Relaxed point defects in ZnBeO2 (Pna21)

Each is one defect in a periodic cell, named by the atoms that it adds and removes. Nearby atoms may have rearranged, and its site needn't be the most stable one. Unless it was free, the lattice is the bulk crystal's, which may come from another functional.

One O vacancy (Be32O63Zn32, charge +2), loosely relaxed in r2SCAN:
127
Lattice="0 5.9659 -9.5635 0 -5.9659 -9.5635 -10.0908 5.9659 0" pbc="T T T"
O -9.792 6.503 -17.501
O -7.007 5.037 -17.177
Zn -3.028 0.708 -16.761
Zn -5.508 2.262 -16.754
Be -0.345 -0.786 -16.735
Be -7.922 3.725 -16.734
O -0.25 -0.569 -15.098
O -7.833 3.557 -15.092
O -2.778 3.56 -15.096
O -5.302 5.397 -15.109
O -3.071 0.924 -14.794
O -5.605 2.067 -14.786
O -0.542 2.078 -14.786
O -8.121 6.888 -14.78
Zn -2.073 -0.736 -14.365
Zn -4.604 3.719 -14.359
Zn -7.106 5.231 -14.363
Be -4.686 0.754 -14.348
Be -7.206 2.242 -14.347
Be -2.185 2.248 -14.327
Zn -9.634 3.715 -14.345
Be -9.707 6.699 -14.328
O -4.79 0.571 -12.718
O -7.307 2.411 -12.709
O -2.26 2.414 -12.708
O -9.83 6.538 -12.707
O -4.796 6.54 -12.718
O -1.969 -0.914 -12.394
O -4.485 3.9 -12.39
O -7.013 5.052 -12.393
O -1.964 5.054 -12.371
O -9.549 3.878 -12.338
Zn -0.494 -3.789 -12.04
Be -2.89 -2.236 -11.961
Be -5.398 -0.747 -11.956
Be -0.386 -0.72 -11.981
Zn -8.011 0.737 -11.964
Zn -2.983 0.739 -11.977
Zn -5.489 2.246 -11.971
Zn -0.456 2.252 -11.957
Be -7.887 3.731 -11.978
Be -5.4 5.221 -11.962
Zn -8.014 6.709 -11.968
Be -2.881 3.727 -11.946
O -2.774 -2.414 -10.32
O -5.3 -0.57 -10.325
O -0.281 -0.555 -10.309
O -7.804 3.567 -10.307
O -2.771 3.556 -10.314
O -5.295 5.401 -10.325
O -0.241 5.393 -10.323
O -7.824 9.515 -10.323
O -0.556 -3.918 -9.997
O -8.114 0.93 -9.992
O -3.087 0.927 -10.001
O -5.607 2.073 -9.99
O -0.554 2.062 -9.984
Zn -9.673 3.68 -9.984
O -8.136 6.878 -9.988
O -3.076 6.887 -9.988
O -5.606 8.033 -10.002
Be -2.177 -3.728 -9.576
Zn -4.6 -2.248 -9.588
Zn -7.11 -0.742 -9.589
Zn -2.11 -0.726 -9.602
Be -9.705 0.727 -9.578
Be -4.694 0.746 -9.584
Be -7.199 2.24 -9.566
Be -2.165 2.24 -9.567
Zn -4.585 3.725 -9.598
Zn -2.059 5.231 -9.591
Zn -7.098 5.253 -9.596
Be -9.734 6.718 -9.567
Be -4.69 6.72 -9.575
Be -7.21 8.204 -9.566
Zn -9.628 9.68 -9.588
O -2.256 -3.539 -7.927
O -4.805 0.55 -7.947
O -7.323 2.434 -7.908
O -2.263 2.408 -7.923
O -9.836 6.504 -7.913
O -4.803 6.546 -7.936
O -7.317 8.373 -7.926
O -4.478 -2.071 -7.612
O -1.979 -0.898 -7.609
O -4.491 3.9 -7.613
O -6.999 5.056 -7.609
O -1.956 5.06 -7.608
O -9.526 9.858 -7.61
Be -2.898 -2.231 -7.157
Be -5.408 -0.767 -7.177
Zn -7.99 0.713 -7.175
Zn -3.037 0.769 -7.189
Zn -5.43 2.211 -7.201
Zn -0.459 2.296 -7.188
Be -2.877 3.734 -7.175
Be -5.366 5.239 -7.172
Zn -8.01 6.717 -7.179
Zn -0.627 -4.021 -7.108
Be -0.614 -0.408 -7.064
Be -7.503 3.703 -7.056
O -0.277 -0.581 -5.562
O -7.822 3.577 -5.549
O -2.776 3.555 -5.543
O -5.299 5.395 -5.543
O -3.081 0.913 -5.228
O -5.609 2.073 -5.237
O -0.554 2.056 -5.218
O -8.128 6.879 -5.221
Be -4.694 0.744 -4.783
Be -7.203 2.221 -4.768
Be -2.176 2.236 -4.79
Zn -9.638 3.721 -4.792
Zn -4.584 3.718 -4.792
Zn -7.092 5.27 -4.754
Be -9.715 6.716 -4.779
Zn -2.113 -0.74 -4.747
O -7.31 2.414 -3.152
O -2.286 2.405 -3.155
O -9.817 6.507 -3.16
O -9.532 3.891 -2.842
O -4.488 3.9 -2.829
O -7.011 5.049 -2.815
Be -0.353 -0.761 -2.39
Zn -3 0.729 -2.395
Zn -5.499 2.253 -2.407
Be -7.923 3.726 -2.391

One O vacancy (Be32O63Zn32, charge +1, atomic moments summing to 0.5 μB), relaxed in r2SCAN:
127
Lattice="0 5.9659 -9.5635 0 -5.9659 -9.5635 -10.0908 5.9659 0" pbc="T T T"
O -9.831 6.545 -17.496
O -7.015 5.044 -17.176
Zn -2.956 0.747 -16.758
Zn -5.502 2.246 -16.752
Be -0.361 -0.736 -16.739
Be -7.925 3.728 -16.737
O -0.255 -0.57 -15.104
O -7.828 3.552 -15.099
O -2.784 3.561 -15.106
O -5.308 5.396 -15.103
O -3.075 0.919 -14.788
O -5.609 2.063 -14.78
O -0.543 2.082 -14.843
O -8.122 6.884 -14.781
Zn -2.065 -0.731 -14.36
Be -2.162 2.24 -14.368
Zn -9.64 3.72 -14.362
Zn -4.602 3.715 -14.362
Zn -7.116 5.225 -14.353
Be -9.732 6.714 -14.361
Be -4.682 0.748 -14.35
Be -7.214 2.239 -14.342
O -4.787 0.568 -12.715
O -7.319 2.406 -12.701
O -2.251 2.415 -12.728
O -9.842 6.537 -12.715
O -4.793 6.533 -12.71
O -1.965 -0.917 -12.385
O -9.54 3.893 -12.391
O -4.487 3.896 -12.391
O -7.019 5.041 -12.377
O -1.966 5.05 -12.383
Zn -0.457 -3.724 -11.984
Be -2.883 -2.241 -11.959
Be -0.358 -0.758 -11.957
Be -5.399 -0.75 -11.956
Zn -8.029 0.73 -11.96
Zn -2.973 0.743 -11.987
Zn -5.5 2.244 -11.978
Zn -0.451 2.249 -11.971
Be -2.879 3.722 -11.959
Be -5.405 5.215 -11.953
Zn -8.029 6.697 -11.973
Be -7.942 3.722 -11.949
O -2.787 -2.419 -10.321
O -5.306 -0.575 -10.325
O -0.25 -0.605 -10.294
O -7.862 3.547 -10.289
O -2.772 3.549 -10.323
O -5.302 5.39 -10.314
O -0.248 5.384 -10.326
O -7.83 9.509 -10.325
O -0.567 -3.918 -10.016
O -8.123 0.915 -9.987
O -3.084 0.918 -10.007
O -0.554 2.048 -9.996
O -5.608 2.069 -10
O -8.134 6.872 -9.992
O -3.083 6.879 -9.995
O -5.608 8.027 -9.998
Be -2.175 -3.734 -9.573
Zn -4.6 -2.251 -9.584
Zn -7.117 -0.747 -9.588
Zn -2.089 -0.737 -9.616
Be -9.73 0.733 -9.57
Be -4.693 0.74 -9.585
Be -7.208 2.231 -9.572
Be -2.164 2.232 -9.573
Zn -4.582 3.715 -9.592
Zn -7.119 5.226 -9.61
Zn -2.065 5.23 -9.59
Be -9.734 6.696 -9.575
Be -4.688 6.71 -9.563
Be -7.213 8.195 -9.566
Zn -9.635 9.676 -9.585
Zn -9.669 3.677 -9.524
O -2.256 -3.537 -7.931
O -4.799 0.55 -7.945
O -7.282 2.411 -7.911
O -2.26 2.412 -7.93
O -9.844 6.512 -7.917
O -4.774 6.542 -7.924
O -7.318 8.368 -7.926
O -4.494 -2.073 -7.611
O -2.004 -0.885 -7.613
O -4.485 3.894 -7.611
O -6.997 5.048 -7.614
O -1.962 5.054 -7.615
O -9.528 9.878 -7.615
Zn -0.42 -3.667 -7.262
Be -2.901 -2.24 -7.171
Be -5.415 -0.763 -7.175
Zn -8.03 0.718 -7.185
Zn -3.026 0.774 -7.188
Zn -5.429 2.212 -7.19
Zn -0.454 2.3 -7.194
Be -2.872 3.739 -7.176
Be -5.357 5.235 -7.172
Zn -8.018 6.703 -7.182
Be -0.586 -0.476 -7.094
Be -7.563 3.691 -7.084
O -0.28 -0.576 -5.563
O -7.814 3.568 -5.55
O -2.773 3.555 -5.541
O -5.301 5.391 -5.539
O -3.083 0.914 -5.223
O -5.603 2.068 -5.226
O -0.556 2.057 -5.232
O -8.131 6.874 -5.222
Zn -2.111 -0.743 -4.764
Be -4.694 0.741 -4.777
Be -7.202 2.217 -4.772
Be -2.166 2.237 -4.784
Zn -9.642 3.713 -4.814
Zn -4.58 3.715 -4.794
Zn -7.098 5.258 -4.766
Be -9.727 6.721 -4.778
O -7.311 2.407 -3.152
O -2.268 2.407 -3.151
O -9.834 6.529 -3.157
O -9.533 3.896 -2.853
O -4.489 3.895 -2.83
O -7.013 5.048 -2.82
Be -0.356 -0.751 -2.398
Zn -2.983 0.735 -2.401
Zn -5.499 2.247 -2.404
Be -7.926 3.723 -2.397

One Zn vacancy (Be32O64Zn31, charge -2), loosely relaxed in r2SCAN:
127
Lattice="0 5.9659 -9.5635 0 -5.9659 -9.5635 -10.0908 5.9659 0" pbc="T T T"
O -9.846 6.579 -17.468
O -7.004 5.063 -17.168
Be -0.345 -0.743 -16.757
Be -7.927 3.732 -16.76
Zn -2.944 0.757 -16.75
Zn -5.489 2.242 -16.748
O -0.247 -0.622 -15.118
O -2.78 3.534 -15.112
O -7.816 3.559 -15.113
O -5.289 5.379 -15.097
O -3.134 0.88 -14.784
O -0.647 1.935 -14.752
O -5.603 2.074 -14.777
O -8.131 6.858 -14.78
Zn -2.065 -0.738 -14.386
Be -7.207 2.235 -14.356
Be -2.161 2.199 -14.361
Zn -9.619 3.712 -14.36
Zn -4.562 3.713 -14.361
Zn -7.105 5.237 -14.371
Be -9.764 6.713 -14.366
Be -4.726 0.721 -14.349
O -4.793 0.568 -12.703
O -7.31 2.412 -12.713
O -2.306 2.407 -12.715
O -9.826 6.507 -12.719
O -4.774 6.523 -12.692
O -1.968 -0.921 -12.402
O -9.525 3.896 -12.391
O -4.495 3.898 -12.386
O -1.96 5.028 -12.379
O -7.007 5.05 -12.393
Zn -0.407 2.322 -12.205
O -9.505 9.906 -12.215
Zn -0.454 -3.717 -11.974
Be -2.887 -2.236 -11.961
Be -5.416 -0.743 -11.96
Be -0.356 -0.746 -11.964
Zn -8.037 0.722 -11.985
Zn -2.969 0.734 -11.976
Zn -5.498 2.242 -11.978
Be -7.922 3.728 -11.96
Be -5.401 5.216 -11.95
Zn -8.029 6.715 -11.995
Be -2.881 3.721 -11.95
O -2.781 -2.405 -10.32
O -5.298 -0.568 -10.311
O -0.255 -0.574 -10.337
O -7.818 3.556 -10.331
O -2.795 3.557 -10.309
O -5.296 5.39 -10.312
O -0.285 5.45 -10.286
O -7.764 9.524 -10.289
O -0.571 2.065 -10.066
O -0.556 -3.874 -10.009
O -8.132 0.921 -10.005
O -3.08 0.912 -10.003
O -5.598 2.059 -10.006
O -8.115 6.892 -10.022
O -3.073 6.89 -10
O -5.585 8.022 -10
Zn -9.642 9.68 -9.703
Be -2.147 -3.718 -9.554
Zn -4.592 -2.249 -9.586
Zn -7.116 -0.72 -9.575
Zn -2.055 -0.728 -9.578
Be -4.677 0.745 -9.554
Be -7.21 2.235 -9.575
Be -2.145 2.232 -9.588
Zn -9.631 3.726 -9.57
Zn -4.6 3.708 -9.563
Zn -7.122 5.237 -9.589
Zn -2.076 5.23 -9.575
Be -9.743 6.74 -9.613
Be -4.674 6.71 -9.561
Be -7.195 8.203 -9.561
Be -9.751 0.776 -9.538
O -7.3 2.403 -7.96
O -9.824 6.563 -7.983
O -2.23 -3.547 -7.924
O -4.771 0.578 -7.913
O -2.261 2.403 -7.93
O -4.77 6.535 -7.921
O -7.296 8.369 -7.922
O -9.522 9.872 -7.668
O -4.486 -2.071 -7.616
O -1.964 -0.922 -7.625
O -9.515 3.923 -7.638
O -4.5 3.892 -7.596
O -1.971 5.043 -7.603
O -7.009 5.068 -7.639
Be -2.865 -2.24 -7.18
Be -5.394 -0.744 -7.172
Be -0.328 -0.726 -7.154
Zn -8.036 0.757 -7.183
Zn -0.435 2.254 -7.202
Be -2.887 3.718 -7.17
Be -5.423 5.224 -7.159
Zn -8.041 6.69 -7.182
Zn -2.948 0.72 -7.146
Zn -5.525 2.244 -7.145
Be -7.925 3.724 -7.147
Zn -0.401 -3.621 -7.026
O -0.248 -0.458 -5.616
O -7.722 3.507 -5.611
O -2.81 3.543 -5.533
O -5.367 5.394 -5.527
O -3.045 0.874 -5.186
O -5.57 2.025 -5.19
O -0.562 2.115 -5.221
O -8.118 6.902 -5.217
Zn -1.896 -0.841 -4.794
Be -4.65 0.725 -4.772
Be -2.168 2.226 -4.782
Be -7.261 2.263 -4.799
Zn -4.639 3.727 -4.808
Zn -7.282 5.142 -4.806
Be -9.748 6.704 -4.817
O -9.844 6.55 -3.156
O -7.311 2.42 -3.147
O -2.271 2.414 -3.139
O -4.495 3.9 -2.824
O -7.008 5.059 -2.822
Be -0.331 -0.76 -2.39
Zn -2.95 0.717 -2.423
Zn -5.506 2.241 -2.423
Be -7.95 3.739 -2.391

One Zn vacancy (Be32O64Zn31, charge -1, atomic moments summing to 0.9 μB), loosely relaxed in r2SCAN:
127
Lattice="0 5.9659 -9.5635 0 -5.9659 -9.5635 -10.0908 5.9659 0" pbc="T T T"
O -9.846 6.575 -17.471
O -7.004 5.056 -17.17
Be -0.35 -0.742 -16.756
Zn -2.95 0.753 -16.754
Be -7.925 3.73 -16.758
Zn -5.488 2.244 -16.75
O -0.252 -0.616 -15.112
O -2.775 3.538 -15.108
O -7.821 3.553 -15.111
O -5.294 5.385 -15.099
O -3.121 0.884 -14.785
O -0.642 1.921 -14.77
O -5.602 2.07 -14.779
O -8.13 6.864 -14.784
Zn -2.069 -0.742 -14.378
Be -7.203 2.233 -14.353
Be -2.167 2.209 -14.351
Zn -9.621 3.707 -14.359
Zn -4.571 3.713 -14.362
Zn -7.108 5.232 -14.37
Be -9.744 6.704 -14.351
Be -4.719 0.729 -14.344
O -4.792 0.568 -12.704
O -7.309 2.413 -12.712
O -2.292 2.407 -12.713
O -9.825 6.515 -12.713
O -4.783 6.532 -12.702
O -1.965 -0.922 -12.399
O -9.527 3.894 -12.393
O -4.492 3.9 -12.389
O -1.967 5.044 -12.386
O -7.008 5.051 -12.394
O -9.514 9.904 -12.223
Zn -0.417 2.302 -12.135
Zn -0.454 -3.717 -11.969
Be -2.882 -2.24 -11.959
Be -5.409 -0.745 -11.958
Be -0.356 -0.748 -11.961
Zn -8.029 0.732 -11.977
Zn -2.971 0.732 -11.976
Zn -5.496 2.246 -11.976
Be -7.922 3.729 -11.958
Be -2.881 3.725 -11.955
Be -5.401 5.218 -11.954
Zn -8.023 6.709 -11.985
O -2.777 -2.407 -10.318
O -5.299 -0.569 -10.314
O -0.254 -0.575 -10.33
O -7.821 3.556 -10.325
O -2.79 3.557 -10.316
O -5.297 5.392 -10.315
O -0.28 5.439 -10.296
O -7.78 9.525 -10.3
O -0.566 2.061 -10.053
O -0.553 -3.88 -10.005
O -8.129 0.92 -10.001
O -3.079 0.912 -10.003
O -5.6 2.063 -10.004
O -8.116 6.888 -10.015
O -3.074 6.888 -9.997
O -5.59 8.025 -10
Zn -9.642 9.679 -9.681
Be -2.149 -3.721 -9.555
Zn -4.591 -2.25 -9.587
Zn -7.112 -0.724 -9.576
Zn -2.059 -0.731 -9.582
Be -4.679 0.747 -9.562
Be -7.209 2.236 -9.572
Be -2.151 2.234 -9.588
Zn -9.633 3.722 -9.576
Zn -4.596 3.712 -9.572
Zn -7.116 5.235 -9.588
Zn -2.077 5.229 -9.577
Be -9.737 6.731 -9.602
Be -4.677 6.711 -9.563
Be -7.198 8.202 -9.563
Be -9.744 0.771 -9.542
O -9.825 6.557 -7.965
O -2.233 -3.547 -7.923
O -4.777 0.573 -7.922
O -7.306 2.407 -7.948
O -2.261 2.405 -7.935
O -4.773 6.535 -7.921
O -7.297 8.371 -7.925
O -9.523 9.876 -7.662
O -4.481 -2.069 -7.615
O -1.96 -0.917 -7.617
O -9.52 3.918 -7.627
O -4.495 3.897 -7.601
O -1.968 5.045 -7.604
O -7.01 5.059 -7.627
Be -2.867 -2.24 -7.178
Be -5.395 -0.747 -7.173
Be -0.334 -0.733 -7.176
Zn -8.031 0.743 -7.191
Zn -2.963 0.728 -7.172
Zn -5.511 2.244 -7.174
Zn -0.438 2.263 -7.216
Be -7.929 3.726 -7.165
Be -2.884 3.72 -7.175
Be -5.415 5.223 -7.165
Zn -8.029 6.696 -7.188
Zn -0.415 -3.638 -7.057
O -0.263 -0.456 -5.605
O -7.744 3.528 -5.597
O -2.801 3.539 -5.537
O -5.358 5.39 -5.525
O -3.052 0.878 -5.202
O -5.59 2.046 -5.208
O -0.558 2.09 -5.233
O -8.114 6.89 -5.218
Zn -1.947 -0.815 -4.793
Be -4.664 0.728 -4.777
Be -7.261 2.249 -4.789
Be -2.169 2.224 -4.785
Zn -4.619 3.723 -4.801
Zn -7.227 5.165 -4.793
Be -9.722 6.713 -4.795
O -9.838 6.552 -3.156
O -7.314 2.418 -3.15
O -2.264 2.41 -3.146
O -4.49 3.898 -2.825
O -7.008 5.06 -2.823
Be -0.349 -0.743 -2.394
Zn -2.967 0.728 -2.415
Zn -5.507 2.247 -2.416
Be -7.933 3.738 -2.395

One Be vacancy (Be31O64Zn32, charge -2), loosely relaxed in r2SCAN:
127
Lattice="0 5.9659 -9.5635 0 -5.9659 -9.5635 -10.0908 5.9659 0" pbc="T T T"
O -9.886 6.487 -17.299
O -7.01 5.036 -17.162
Zn -2.965 0.738 -16.754
Be -0.36 -0.756 -16.667
Zn -5.502 2.25 -16.749
Be -7.931 3.727 -16.729
O -7.826 3.542 -15.093
O -2.802 3.549 -15.102
O -5.307 5.394 -15.091
O -0.277 -0.636 -15.016
O -3.092 0.909 -14.774
O -0.586 2.047 -14.81
O -5.606 2.066 -14.78
O -8.131 6.886 -14.801
Be -2.16 2.232 -14.355
Zn -7.144 5.245 -14.398
Be -9.745 6.702 -14.372
Zn -2.089 -0.744 -14.339
Be -4.692 0.751 -14.338
Be -7.214 2.23 -14.334
Zn -9.633 3.669 -14.317
Zn -4.602 3.716 -14.345
O -4.79 0.583 -12.705
O -7.311 2.403 -12.714
O -2.262 2.406 -12.707
O -9.835 6.536 -12.707
O -4.776 6.537 -12.711
O -1.987 5.039 -12.465
O -1.972 -0.92 -12.367
O -9.525 3.879 -12.37
O -4.492 3.895 -12.381
O -7.006 5.054 -12.412
Be -2.905 -2.237 -11.951
Be -5.422 -0.732 -11.954
Zn -2.978 0.739 -11.96
Zn -0.441 2.262 -11.961
Be -7.917 3.721 -11.957
Be -5.402 5.221 -11.962
Zn -8.026 6.699 -11.981
Zn -0.458 -3.793 -11.885
Be -0.346 -0.761 -11.946
Zn -8.099 0.726 -11.882
Zn -5.523 2.243 -11.933
Be -2.866 3.738 -11.948
O -0.268 5.232 -10.464
O -2.901 -2.368 -10.322
O -0.239 -0.568 -10.317
O -5.289 -0.541 -10.33
O -7.771 3.578 -10.325
O -2.733 3.597 -10.317
O -5.3 5.418 -10.326
O -7.816 9.503 -10.339
O -0.719 -3.693 -10.013
O -3.05 0.922 -9.992
O -7.846 0.956 -10.031
O -5.486 2.145 -9.97
O -0.541 2.064 -9.993
O -8.121 6.878 -10.002
O -3.098 6.896 -10
O -5.611 8.034 -9.997
Be -2.217 -3.664 -9.58
Zn -4.666 -2.217 -9.563
Zn -2.052 -0.762 -9.606
Zn -7.15 -0.732 -9.592
Be -4.667 0.768 -9.567
Be -7.123 2.249 -9.577
Be -2.143 2.268 -9.575
Zn -9.593 3.659 -9.598
Zn -4.504 3.792 -9.569
Zn -7.102 5.239 -9.581
Be -9.736 6.713 -9.576
Be -4.68 6.724 -9.566
Be -7.218 8.201 -9.578
Zn -9.628 9.74 -9.56
Zn -1.888 5.364 -9.549
O -2.334 -3.535 -7.924
O -4.786 0.565 -7.925
O -7.268 2.448 -7.928
O -2.269 2.422 -7.926
O -9.833 6.534 -7.934
O -4.792 6.543 -7.923
O -7.311 8.374 -7.933
O -4.512 -2.056 -7.595
O -1.972 -0.917 -7.614
O -9.519 3.905 -7.605
O -4.487 3.915 -7.587
O -1.983 5.043 -7.578
O -7.005 5.068 -7.609
O -9.531 9.837 -7.579
Zn -0.465 -3.745 -7.331
Zn -8.071 0.753 -7.332
Be -2.902 -2.235 -7.172
Be -0.354 -0.757 -7.194
Be -5.423 -0.742 -7.167
Zn -2.971 0.741 -7.213
Zn -5.485 2.247 -7.197
Zn -0.456 2.244 -7.199
Be -7.913 3.732 -7.18
Be -2.882 3.738 -7.166
Be -5.405 5.231 -7.165
Zn -8.027 6.704 -7.194
O -0.258 -0.576 -5.562
O -2.796 3.547 -5.526
O -7.806 3.559 -5.546
O -5.317 5.406 -5.529
O -3.086 0.917 -5.238
O -0.573 2.05 -5.232
O -5.598 2.058 -5.224
O -8.132 6.884 -5.233
Zn -9.651 3.675 -4.879
Zn -2.074 -0.737 -4.839
Be -4.684 0.744 -4.784
Be -7.215 2.223 -4.804
Be -2.172 2.233 -4.773
Zn -4.612 3.72 -4.806
Zn -7.134 5.238 -4.784
Be -9.741 6.704 -4.794
O -7.29 2.395 -3.158
O -9.843 6.519 -3.184
O -2.28 2.409 -3.144
O -9.508 3.858 -2.928
O -4.509 3.908 -2.847
O -7.017 5.045 -2.839
Be -0.359 -0.805 -2.437
Zn -2.951 0.715 -2.394
Zn -5.488 2.247 -2.406
Be -7.926 3.721 -2.421

One interstitial Zn atom (Be32O64Zn33, charge +2), loosely relaxed in r2SCAN:
129
Lattice="0 5.9659 -9.5635 0 -5.9659 -9.5635 -10.0908 5.9659 0" pbc="T T T"
O -9.866 6.539 -17.518
O -7.005 5.093 -17.064
Zn -2.987 0.73 -16.752
Be -0.391 -0.761 -16.74
Zn -5.511 2.246 -16.746
Be -7.934 3.725 -16.737
O -0.244 -0.557 -15.106
O -7.826 3.55 -15.104
O -2.759 3.553 -15.101
O -5.252 5.379 -15.05
O -3.079 0.91 -14.778
O -0.555 2.049 -14.79
O -5.595 2.064 -14.776
O -8.123 6.865 -14.667
Zn -2.062 -0.739 -14.369
Be -4.681 0.745 -14.35
Be -2.16 2.233 -14.351
Be -7.194 2.254 -14.362
Zn -9.638 3.721 -14.368
Zn -4.55 3.685 -14.327
Zn -7.074 5.195 -14.346
Be -9.763 6.71 -14.284
O -4.784 0.575 -12.701
O -2.269 2.421 -12.718
O -7.281 2.461 -12.715
O -9.86 6.54 -12.678
O -4.776 6.54 -12.686
O -1.967 -0.931 -12.396
O -9.532 3.906 -12.399
O -4.479 3.906 -12.362
O -1.966 5.05 -12.379
O -7 5.065 -12.386
Zn -8.065 0.818 -12.151
Zn -0.476 -3.693 -11.979
Be -5.353 -0.739 -11.992
Zn -2.936 0.731 -12.021
Zn -5.472 2.264 -11.997
Zn -0.475 2.251 -11.956
Be -7.933 3.777 -11.978
Zn -8.038 6.685 -11.959
Be -2.881 -2.238 -11.945
Be -0.368 -0.751 -11.949
Be -2.871 3.733 -11.948
Be -5.399 5.23 -11.942
O -7.94 9.361 -10.39
O -2.799 -2.413 -10.31
Zn -7.275 -0.876 -10.291
O -0.267 -0.576 -10.316
O -5.326 -0.543 -10.285
O -7.856 3.622 -10.336
O -2.759 3.553 -10.313
O -5.303 5.403 -10.306
O -0.22 5.389 -10.33
O -0.558 -3.903 -10.007
O -8.083 0.936 -10.05
O -3.033 0.915 -10.034
O -5.6 2.071 -9.986
O -0.557 2.054 -9.991
O -8.13 6.844 -9.983
O -3.08 6.878 -9.992
O -5.618 8.042 -9.988
Be -7.24 2.402 -9.66
Be -2.178 -3.734 -9.566
Zn -2.06 -0.757 -9.58
Be -9.759 0.752 -9.581
Be -4.532 0.772 -9.633
Be -2.139 2.241 -9.565
Zn -9.674 3.728 -9.578
Zn -4.552 3.758 -9.58
Zn -2.055 5.239 -9.589
Be -9.734 6.698 -9.561
Be -4.686 6.719 -9.556
Be -7.228 8.151 -9.556
Zn -4.595 -2.265 -9.548
Zn -7.096 5.255 -9.549
Zn -9.688 9.667 -9.54
Zn -6.575 0.572 -8.649
O -2.283 -3.556 -7.933
O -4.757 0.596 -7.912
O -7.285 2.349 -7.935
O -2.262 2.412 -7.93
O -9.832 6.529 -7.923
O -4.802 6.545 -7.92
O -7.321 8.385 -7.93
O -4.483 -2.067 -7.585
O -1.964 -0.921 -7.614
O -9.52 3.881 -7.606
O -4.469 3.928 -7.615
O -7.008 5.027 -7.581
O -1.965 5.049 -7.613
O -9.532 9.878 -7.597
Zn -0.498 -3.698 -7.193
Be -2.873 -2.242 -7.166
Be -0.354 -0.75 -7.176
Zn -2.902 0.744 -7.152
Zn -0.443 2.243 -7.188
Be -7.932 3.724 -7.159
Be -2.863 3.736 -7.174
Be -5.396 5.235 -7.161
Zn -8.029 6.7 -7.18
Be -5.335 -0.812 -7.059
Zn -5.428 2.359 -7.069
Zn -8.273 0.707 -6.947
O -0.257 -0.569 -5.549
O -7.817 3.521 -5.536
O -2.779 3.553 -5.54
O -5.301 5.384 -5.519
O -3.069 0.919 -5.206
O -5.587 2.06 -5.178
O -0.557 2.071 -5.222
O -8.117 6.875 -5.188
Zn -2.062 -0.737 -4.783
Be -7.193 2.221 -4.755
Be -2.16 2.241 -4.776
Zn -9.657 3.709 -4.84
Zn -4.563 3.727 -4.757
Zn -7.117 5.21 -4.826
Be -9.755 6.715 -4.8
Be -4.658 0.738 -4.743
O -7.297 2.381 -3.152
O -9.873 6.542 -3.159
O -2.28 2.42 -3.144
O -9.56 3.889 -2.875
O -4.497 3.907 -2.798
O -7.037 5.043 -2.785
Be -8.018 3.606 -2.483
Be -0.369 -0.752 -2.406
Zn -2.966 0.737 -2.403
Zn -5.494 2.235 -2.393
